Relaxed structures from a DFT study of In at the Σ3 (112)[1-10] symmetric tilt grain boundary in fcc Cu

They can include metastable forms and reference structures, such as a clean host or a free molecule. Learned potentials proposed many of the starting structures, and made any amorphous part.

A slab (Cu231In), relaxed in r2SCAN with the first 20 atoms held:
232
Lattice="5.0567 6.1932 0 -5.0567 6.1932 0 0 0 54.39" pbc="T T F"
Cu -2.526 3.67 26.237
Cu 0.003 3.67 26.237
Cu 2.531 3.67 26.237
Cu 0.003 9.863 26.237
Cu -3.79 5.796 26.675
Cu -1.262 5.796 26.675
Cu 1.267 5.796 26.675
Cu 3.795 5.796 26.675
Cu -1.262 1.969 27.656
Cu 1.267 1.969 27.656
Cu -1.262 8.162 27.656
Cu 1.267 8.162 27.656
Cu 0.003 0.103 28.703
Cu -1.262 4.193 28.675
Cu 1.267 4.193 28.675
Cu -2.526 6.297 28.703
Cu 0.003 6.297 28.703
Cu 2.531 6.297 28.703
Cu -1.262 10.386 28.675
Cu 1.267 10.386 28.675
Cu -1.274 3.777 6.472
Cu 1.255 3.777 6.471
Cu -1.274 9.97 6.471
Cu 1.255 9.97 6.471
Cu -2.538 5.804 7.099
Cu -0.01 5.804 7.1
Cu 2.519 5.804 7.1
Cu -0.01 11.997 7.1
Cu -1.275 1.654 7.755
Cu 1.254 1.654 7.755
Cu -1.275 7.848 7.755
Cu 1.254 7.848 7.755
Cu -2.539 3.706 8.555
Cu -0.01 3.706 8.555
Cu 2.518 3.706 8.555
Cu -0.01 9.899 8.555
Cu -3.803 5.806 9.268
Cu -1.274 5.806 9.268
Cu 1.254 5.806 9.268
Cu 3.783 5.806 9.268
Cu -0.009 1.67 9.986
Cu -2.538 7.863 9.986
Cu -0.009 7.863 9.986
Cu 2.519 7.863 9.986
Cu -1.272 3.739 10.725
Cu 1.256 3.739 10.725
Cu -1.272 9.932 10.725
Cu 1.256 9.932 10.725
Cu -2.535 5.803 11.455
Cu -0.007 5.803 11.455
Cu 2.521 5.803 11.455
Cu -0.007 11.996 11.455
Cu -1.271 1.672 12.18
Cu 1.258 1.673 12.18
Cu -1.271 7.866 12.18
Cu 1.258 7.866 12.18
Cu -2.535 3.736 12.914
Cu -0.007 3.736 12.914
Cu 2.522 3.736 12.914
Cu -0.007 9.929 12.914
Cu -3.799 5.8 13.646
Cu -1.27 5.8 13.646
Cu 1.258 5.8 13.646
Cu 3.787 5.8 13.646
Cu -0.005 1.67 14.372
Cu -2.533 7.863 14.372
Cu -0.005 7.863 14.372
Cu 2.523 7.863 14.372
Cu -1.268 3.732 15.103
Cu 1.26 3.732 15.103
Cu -1.268 9.926 15.103
Cu 1.26 9.926 15.103
Cu -2.532 5.795 15.834
Cu -0.003 5.795 15.834
Cu 2.525 5.795 15.834
Cu -0.003 11.988 15.834
Cu -1.267 1.666 16.561
Cu 1.261 1.666 16.561
Cu -1.267 7.859 16.561
Cu 1.261 7.859 16.561
Cu -2.531 3.728 17.297
Cu -0.003 3.728 17.297
Cu 2.526 3.728 17.297
Cu -0.003 9.922 17.297
Cu -3.794 5.79 18.024
Cu -1.266 5.79 18.024
Cu 1.262 5.79 18.024
Cu 3.791 5.79 18.024
Cu -0.001 1.662 18.746
Cu -2.529 7.855 18.746
Cu -0.001 7.855 18.746
Cu 2.528 7.855 18.746
Cu -1.265 3.724 19.496
Cu 1.264 3.724 19.495
Cu -1.264 9.917 19.495
Cu 1.264 9.917 19.496
Cu -2.528 5.785 20.211
Cu 0 5.785 20.211
Cu 2.528 5.785 20.211
Cu 0 11.978 20.211
Cu -1.264 1.657 20.929
Cu 1.265 1.657 20.929
Cu -1.264 7.851 20.929
Cu 1.265 7.851 20.929
Cu -2.527 3.718 21.703
Cu 0.001 3.718 21.702
Cu 2.529 3.718 21.702
Cu 0.001 9.912 21.702
Cu -3.791 5.776 22.392
Cu -1.262 5.776 22.392
Cu 1.266 5.776 22.392
Cu 3.794 5.776 22.392
Cu 0.003 1.653 23.105
Cu -2.526 7.846 23.104
Cu 0.003 7.846 23.104
Cu 2.531 7.846 23.105
Cu -1.261 3.712 23.931
Cu 1.267 3.712 23.931
Cu -1.261 9.905 23.931
Cu 1.267 9.905 23.931
Cu -2.525 5.764 24.556
Cu 0.003 5.764 24.556
Cu 2.532 5.764 24.555
Cu 0.003 11.957 24.556
Cu -1.259 1.649 25.266
Cu 1.269 1.649 25.266
Cu -1.26 7.842 25.266
Cu 1.269 7.842 25.266
Cu 0.004 2.363 29.82
Cu -2.524 8.556 29.82
Cu 0.004 8.556 29.82
Cu 2.532 8.556 29.82
Cu -3.788 6.603 30.741
Cu -1.26 6.603 30.741
Cu 1.269 6.603 30.742
Cu 3.796 6.603 30.741
Cu -2.523 4.518 31.047
Cu 0.005 4.519 31.045
Cu 2.534 4.519 31.046
Cu 0.005 10.712 31.046
Cu -1.259 2.547 32.007
Cu 1.269 2.547 32.007
Cu -1.259 8.74 32.007
Cu 1.269 8.74 32.007
Cu 0.004 0.489 32.819
Cu -2.524 6.683 32.819
Cu 0.004 6.683 32.819
Cu 2.533 6.683 32.82
Cu -1.26 4.619 33.363
Cu 1.268 4.619 33.363
Cu -1.261 10.812 33.363
Cu 1.267 10.812 33.363
Cu 0.003 2.58 34.196
Cu -2.525 8.773 34.196
Cu 0.003 8.774 34.196
Cu 2.532 8.774 34.195
Cu -3.79 6.701 34.952
Cu -1.262 6.701 34.951
Cu 1.266 6.701 34.951
Cu 3.795 6.702 34.952
Cu -2.528 4.64 35.606
Cu 0.001 4.64 35.606
Cu 2.529 4.64 35.605
Cu 0.001 10.833 35.607
Cu -1.264 2.585 36.382
Cu 1.265 2.584 36.381
Cu -1.263 8.777 36.381
Cu 1.266 8.778 36.382
Cu -0.001 0.516 37.119
Cu -2.529 6.709 37.119
Cu 0 6.709 37.119
Cu 2.528 6.709 37.118
Cu -3.795 4.649 37.82
Cu -1.266 4.648 37.82
Cu 1.263 4.648 37.819
Cu 3.79 4.648 37.819
Cu -0.001 2.587 38.567
Cu -2.53 8.781 38.567
Cu -0.002 8.781 38.567
Cu 2.527 8.78 38.569
Cu -3.794 6.716 39.3
Cu -1.266 6.716 39.3
Cu 1.262 6.715 39.299
Cu 3.79 6.715 39.3
Cu -2.532 4.653 40.02
Cu -0.002 4.653 40.019
Cu 2.525 4.653 40.021
Cu -0.005 10.846 40.019
Cu -1.267 2.592 40.754
Cu 1.26 2.592 40.755
Cu -1.269 8.785 40.755
Cu 1.259 8.785 40.755
Cu -0.006 0.527 41.484
Cu -2.534 6.722 41.487
Cu -0.005 6.72 41.484
Cu 2.523 6.72 41.484
Cu -3.8 4.657 42.213
Cu -1.268 4.657 42.213
Cu 1.26 4.657 42.218
Cu 3.785 4.657 42.218
Cu -0.004 2.595 42.946
Cu -2.534 8.792 42.949
Cu -0.007 8.789 42.946
Cu 2.522 8.785 42.944
Cu -3.799 6.726 43.671
Cu -1.27 6.726 43.672
Cu 1.257 6.724 43.671
Cu 3.787 6.724 43.671
Cu -2.536 4.652 44.394
Cu -0.005 4.654 44.408
Cu 2.521 4.654 44.421
Cu -0.01 10.848 44.409
Cu -1.267 2.603 45.129
Cu 1.268 2.599 45.15
Cu -1.285 8.792 45.15
Cu 1.251 8.796 45.129
Cu -0.001 0.513 45.838
Cu -2.537 6.694 45.837
Cu -0.018 6.706 45.839
Cu 2.519 6.705 45.836
Cu -3.79 4.642 46.625
Cu -1.287 4.642 46.625
Cu 1.225 4.667 46.636
Cu 3.811 4.667 46.635
Cu -0.045 2.595 47.316
Cu 0.026 8.789 47.316
Cu 2.519 8.789 47.297
Cu -3.821 6.716 47.939
Cu -1.253 6.715 47.939
Cu 1.266 6.76 47.933
Cu 3.773 6.76 47.933
In -2.538 9.016 48.019

A slab (Cu231In), relaxed in r2SCAN with the first 20 atoms held:
232
Lattice="5.0567 6.1932 0 -5.0567 6.1932 0 0 0 54.39" pbc="T T F"
Cu -2.526 3.67 26.237
Cu 0.003 3.67 26.237
Cu 2.531 3.67 26.237
Cu 0.003 9.863 26.237
Cu -3.79 5.796 26.675
Cu -1.262 5.796 26.675
Cu 1.267 5.796 26.675
Cu 3.795 5.796 26.675
Cu -1.262 1.969 27.656
Cu 1.267 1.969 27.656
Cu -1.262 8.162 27.656
Cu 1.267 8.162 27.656
Cu 0.003 0.103 28.703
Cu -1.262 4.193 28.675
Cu 1.267 4.193 28.675
Cu -2.526 6.297 28.703
Cu 0.003 6.297 28.703
Cu 2.531 6.297 28.703
Cu -1.262 10.386 28.675
Cu 1.267 10.386 28.675
Cu -1.274 10.235 6.29
Cu 1.307 3.704 6.446
Cu 1.202 9.898 6.444
Cu -1.274 3.683 6.462
Cu -2.583 5.666 7.087
Cu 0.033 5.667 7.085
Cu 2.502 5.842 7.11
In -1.276 7.868 7.097
Cu 0.006 12.035 7.111
Cu -1.275 1.64 7.791
Cu 1.22 1.629 7.787
Cu 1.286 7.823 7.785
Cu 2.529 3.726 8.533
Cu -0.019 9.919 8.533
Cu -2.544 3.678 8.561
Cu -0.004 3.678 8.561
Cu -3.794 5.791 9.286
Cu -1.272 5.79 9.264
Cu 1.25 5.791 9.286
Cu 3.785 5.801 9.278
Cu -0.004 1.654 10.008
Cu 2.519 7.848 10.008
Cu -2.525 7.86 9.967
Cu -0.017 7.861 9.967
Cu -1.271 3.729 10.731
Cu 1.262 3.724 10.725
Cu -1.271 9.922 10.71
Cu 1.254 9.918 10.725
Cu -2.534 5.798 11.454
Cu -0.007 5.798 11.454
Cu 2.524 5.789 11.466
Cu -0.008 11.983 11.467
Cu -1.27 1.664 12.19
Cu 1.262 1.663 12.183
Cu -1.27 7.859 12.173
Cu 1.254 7.856 12.183
Cu -2.536 3.73 12.914
Cu -0.004 3.73 12.915
Cu 2.526 3.726 12.913
Cu -0.009 9.919 12.914
Cu -3.797 5.791 13.649
Cu -1.269 5.792 13.644
Cu 1.26 5.79 13.649
Cu 3.788 5.793 13.655
Cu -0.001 1.661 14.373
Cu -2.53 7.854 14.371
Cu -0.005 7.854 14.371
Cu 2.523 7.855 14.373
Cu -1.267 3.724 15.103
Cu 1.262 3.724 15.104
Cu -1.267 9.917 15.104
Cu 1.26 9.917 15.103
Cu -2.53 5.787 15.835
Cu -0.003 5.787 15.835
Cu 2.525 5.788 15.838
Cu -0.002 11.98 15.838
Cu -1.267 1.658 16.561
Cu 1.262 1.658 16.562
Cu -1.267 7.851 16.562
Cu 1.261 7.851 16.562
Cu -2.531 3.721 17.297
Cu -0.002 3.721 17.297
Cu 2.527 3.721 17.297
Cu -0.002 9.914 17.297
Cu -3.793 5.783 18.026
Cu -1.265 5.783 18.024
Cu 1.263 5.783 18.026
Cu 3.792 5.783 18.026
Cu 0 1.655 18.747
Cu -2.528 7.849 18.748
Cu 0 7.848 18.748
Cu 2.529 7.848 18.747
Cu -1.264 3.718 19.495
Cu 1.264 3.718 19.496
Cu -1.264 9.912 19.496
Cu 1.264 9.912 19.495
Cu -2.527 5.779 20.212
Cu 0 5.78 20.212
Cu 2.529 5.78 20.212
Cu 0.001 11.973 20.212
Cu -1.263 1.653 20.93
Cu 1.265 1.652 20.929
Cu -1.263 7.846 20.93
Cu 1.265 7.846 20.929
Cu -2.527 3.715 21.703
Cu 0.002 3.715 21.703
Cu 2.53 3.715 21.703
Cu 0.002 9.908 21.703
Cu -3.79 5.772 22.393
Cu -1.262 5.772 22.393
Cu 1.266 5.772 22.393
Cu 3.795 5.772 22.392
Cu 0.003 1.65 23.105
Cu -2.526 7.843 23.105
Cu 0.003 7.843 23.105
Cu 2.531 7.843 23.105
Cu -1.261 3.71 23.931
Cu 1.267 3.71 23.931
Cu -1.261 9.903 23.931
Cu 1.267 9.903 23.931
Cu -2.525 5.762 24.556
Cu 0.004 5.762 24.556
Cu 2.532 5.762 24.556
Cu 0.003 11.955 24.556
Cu -1.26 1.648 25.266
Cu 1.269 1.648 25.266
Cu -1.259 7.841 25.266
Cu 1.269 7.841 25.266
Cu 0.004 2.363 29.82
Cu -2.524 8.556 29.82
Cu 0.004 8.556 29.82
Cu 2.532 8.556 29.82
Cu -3.788 6.604 30.742
Cu -1.26 6.604 30.742
Cu 1.268 6.604 30.742
Cu 3.797 6.604 30.742
Cu -2.523 4.52 31.044
Cu 0.005 4.52 31.043
Cu 2.534 4.52 31.044
Cu 0.005 10.713 31.044
Cu -1.259 2.549 32.007
Cu 1.269 2.549 32.007
Cu -1.259 8.742 32.007
Cu 1.269 8.742 32.007
Cu 0.004 0.493 32.82
Cu -2.524 6.686 32.82
Cu 0.004 6.686 32.82
Cu 2.533 6.686 32.82
Cu -1.261 4.622 33.361
Cu 1.267 4.622 33.361
Cu -1.261 10.816 33.361
Cu 1.267 10.816 33.361
Cu 0.003 2.585 34.195
Cu -2.525 8.778 34.195
Cu 0.003 8.778 34.195
Cu 2.532 8.778 34.195
Cu -3.79 6.706 34.951
Cu -1.262 6.706 34.951
Cu 1.267 6.706 34.951
Cu 3.795 6.706 34.951
Cu -2.527 4.645 35.605
Cu 0.001 4.645 35.605
Cu 2.529 4.645 35.605
Cu 0.001 10.839 35.605
Cu -1.263 2.59 36.381
Cu 1.265 2.59 36.381
Cu -1.264 8.783 36.381
Cu 1.265 8.783 36.381
Cu -0.001 0.522 37.118
Cu -2.529 6.715 37.118
Cu -0.001 6.715 37.118
Cu 2.528 6.715 37.118
Cu -3.794 4.654 37.818
Cu -1.266 4.654 37.817
Cu 1.263 4.654 37.818
Cu 3.791 4.654 37.818
Cu -0.001 2.593 38.567
Cu -2.53 8.787 38.567
Cu -0.001 8.787 38.567
Cu 2.527 8.787 38.567
Cu -3.795 6.722 39.3
Cu -1.266 6.721 39.3
Cu 1.262 6.721 39.3
Cu 3.79 6.722 39.3
Cu -2.532 4.659 40.017
Cu -0.004 4.659 40.017
Cu 2.525 4.659 40.017
Cu -0.004 10.852 40.017
Cu -1.268 2.598 40.753
Cu 1.26 2.598 40.753
Cu -1.269 8.791 40.753
Cu 1.26 8.791 40.753
Cu -0.005 0.532 41.484
Cu -2.533 6.726 41.484
Cu -0.005 6.726 41.484
Cu 2.523 6.726 41.484
Cu -3.798 4.663 42.214
Cu -1.269 4.663 42.214
Cu 1.259 4.663 42.214
Cu 3.787 4.663 42.214
Cu -0.005 2.601 42.941
Cu -2.534 8.794 42.942
Cu -0.005 8.794 42.942
Cu 2.523 8.794 42.942
Cu -3.799 6.73 43.672
Cu -1.271 6.73 43.672
Cu 1.258 6.73 43.672
Cu 3.786 6.73 43.672
Cu -2.536 4.661 44.409
Cu -0.008 4.661 44.409
Cu 2.521 4.661 44.409
Cu -0.008 10.854 44.409
Cu -1.273 2.605 45.127
Cu 1.256 2.605 45.127
Cu -1.273 8.798 45.127
Cu 1.256 8.798 45.127
Cu -0.009 0.505 45.841
Cu -2.537 6.698 45.841
Cu -0.009 6.698 45.841
Cu 2.52 6.698 45.841
Cu -1.273 4.647 46.64
Cu 1.255 4.647 46.64
Cu 3.784 4.647 46.64
Cu 1.255 10.84 46.64
Cu -0.008 2.603 47.295
Cu -2.537 8.797 47.295
Cu -0.008 8.797 47.295
Cu 2.52 8.797 47.295
Cu -3.801 6.771 47.924
Cu -1.272 6.771 47.924
Cu 1.256 6.771 47.924
Cu 3.785 6.771 47.924
